Relaxed surfaces of HgBeTe2 (I-42d)

Miller indices refer to the conventional cell with roughly a = 6.1 Å, c = 11.8 Å. A slab's termination, or an adsorbate's site, needn't be the most stable one. Unless it was free, the lattice is the bulk crystal's, which may come from another functional.

A (110) slab (6 Be, 6 Hg and 12 Te atoms), relaxed in r2SCAN+rVV10:
24
Lattice="7.323 0 0 -2.1981 6.9853 0 0 0 25.5404" pbc="T T F"
Te -1.104 5.897 6.921
Te 3.818 2.919 7.382
Hg 3.352 0.228 7.839
Be 6.006 3.75 7.896
Te 0.273 2.715 9.314
Be 2.624 3.448 9.449
Hg -2.097 6.858 9.375
Te 2.619 5.871 9.813
Te 3.679 2.375 11.423
Hg -1.042 3.425 11.749
Be 1.538 6.924 11.743
Te -0.818 6.239 11.844
Te 2.843 6.239 13.696
Hg 2.619 3.425 13.791
Be -2.123 6.924 13.797
Te 0.017 2.375 14.117
Te -1.043 5.871 15.727
Be -1.038 3.448 16.091
Te 3.934 2.715 16.226
Hg 1.565 6.858 16.166
Be 2.345 3.75 17.644
Hg 7.014 0.228 17.701
Te 0.157 2.919 18.159
Te 2.558 5.897 18.62

A (102) slab (10 Be, 10 Hg and 20 Te atoms), relaxed in r2SCAN+rVV10:
40
Lattice="6.1261 0 0 0 17.0166 0 0 0 23.2049" pbc="T T F"
Te 4.665 2.465 6.939
Te 4.902 6.379 7.143
Te 4.235 14.87 7.184
Te 4.483 10.29 7.415
Hg 5.762 0.086 7.791
Be 5.81 4.321 7.877
Hg 5.78 12.694 7.873
Be 5.819 8.408 7.962
Te 1.602 8.615 9.336
Hg 3.266 2.074 9.359
Hg 3.239 6.307 9.415
Be 3.14 10.525 9.433
Te 1.955 12.674 9.424
Be 3.184 14.808 9.373
Te 1.351 4.185 9.555
Te 1.676 16.748 9.633
Te 4.672 14.984 11.354
Hg 0.066 12.609 11.52
Be 0.135 16.872 11.538
Te 5.014 1.97 11.602
Te 4.33 10.479 11.602
Be 0.135 4.085 11.667
Hg 0.066 8.348 11.684
Te 4.672 5.973 11.851
Te 1.676 4.21 13.571
Te 1.351 16.772 13.65
Hg 3.266 1.866 13.846
Be 3.184 6.149 13.832
Te 1.955 8.284 13.781
Be 3.14 10.432 13.772
Hg 3.239 14.65 13.79
Te 1.602 12.342 13.869
Be 5.819 12.549 15.243
Hg 5.78 8.263 15.332
Be 5.81 16.636 15.328
Hg 5.762 3.855 15.414
Te 4.483 10.667 15.79
Te 4.235 6.087 16.02
Te 4.902 14.578 16.062
Te 4.665 1.476 16.266

A (114) slab (10 Be, 10 Hg and 20 Te atoms), relaxed in r2SCAN+rVV10 with the first 12 atoms held:
40
Lattice="8.6637 0 0 4.3318 10.4843 0 0 0 26.7115" pbc="T T F"
Te 4.557 6.132 12.009
Hg 4.332 3.325 12.136
Be 8.664 3.325 12.136
Te 8.438 5.76 12.263
Te 10.604 9.585 13.229
Be 6.498 6.777 13.356
Hg 10.83 6.777 13.356
Te 6.723 9.212 13.483
Te 8.889 2.553 14.449
Hg 4.332 10.23 14.576
Be 8.664 10.23 14.576
Te 4.106 2.18 14.702
Te 9.072 2.913 6.937
Hg 8.756 0.589 8.146
Te 6.295 6.386 8.179
Te 11.071 5.989 8.355
Be 1.74 3.798 8.719
Hg 6.989 3.858 8.779
Te 8.999 9.77 9.35
Be 4.357 6.692 9.609
Hg 8.712 6.972 9.652
Te 4.189 9.196 10.001
Te 1.945 2.654 10.8
Hg 6.795 10.272 10.892
Be 10.787 10.266 10.883
Te 6.722 2.268 11.034
Te 6.455 6.047 15.69
Be 2.176 3.198 15.826
Hg 6.472 3.228 15.908
Te 2.393 5.667 15.911
Be 4.374 6.836 16.396
Te 8.95 9.279 16.836
Te 4.275 9.067 17.267
Hg 2.356 0.16 17.649
Hg 8.965 6.454 17.631
Be 10.955 10.352 17.57
Te 2.021 2.758 18.232
Te 6.44 2.008 18.461
Be 8.411 3.276 18.798
Te 8.011 5.338 19.824

A (103) slab (16 Be, 16 Hg and 32 Te atoms), relaxed in r2SCAN+rVV10 with the first 22 atoms held:
64
Lattice="11.344 0 0 3.3083 11.7972 0 0 0 27.5063" pbc="T T F"
Be 11.818 3.048 11.683
Be 13.472 8.947 11.683
Te 2.811 3.653 12.097
Te 4.465 9.551 12.097
Be 4.492 1.922 12.511
Be 6.146 7.82 12.511
Te 6.656 2.905 13.098
Te 8.311 8.804 13.098
Hg 8.51 0.795 13.339
Hg 10.164 6.693 13.339
Te 11.018 2.013 13.753
Te 12.673 7.912 13.753
Hg 2.838 5.567 14.167
Hg 4.492 11.465 14.167
Te 3.864 0.507 14.409
Te 5.519 6.406 14.409
Be 6.856 4.44 14.995
Be 8.51 10.338 14.995
Te 9.192 5.044 15.409
Te 10.846 10.943 15.409
Be 10.874 3.313 15.823
Be 12.528 9.212 15.823
Te 12.501 11.037 6.988
Te 4.238 3.764 7.63
Te 6.06 9.592 7.641
Hg 3.362 9.747 7.594
Hg 1.983 2.649 8.41
Te 7.84 2.43 8.469
Te 9.494 8.233 8.574
Be 5.543 2.168 8.842
Be 7.174 7.932 8.927
Be 9.168 0.455 8.992
Be 11.01 6.839 9.738
Te 13.279 7.56 9.652
Te 11.484 1.398 9.843
Hg 3.641 5.404 10.009
Hg 5.489 11.101 9.984
Te 4.683 0.615 10.457
Te 6.262 6.444 10.509
Hg 7.757 4.003 10.742
Hg 9.519 9.975 10.791
Te 10.431 4.982 11.094
Te 12.137 10.954 11.1
Te 1.723 4.25 16.417
Te 3.362 10.235 16.407
Hg 5.101 8.043 16.7
Hg 3.484 2.016 16.766
Te 6.022 3.376 17.013
Te 7.685 9.254 17.026
Hg 7.521 0.98 17.541
Hg 9.351 6.982 17.49
Te 10.329 1.743 17.687
Be 2.186 6.141 17.775
Te 11.946 7.919 17.849
Be 3.793 11.478 18.524
Be 6.021 5.155 18.588
Be 7.759 10.99 18.644
Te 4.191 6.585 18.948
Te 2.646 0.661 19.018
Hg 9.321 3.762 19.081
Te 7.935 5.874 19.841
Hg 11.974 10.458 19.902
Te 9.612 11.775 19.896
Te 3.179 10.454 20.535
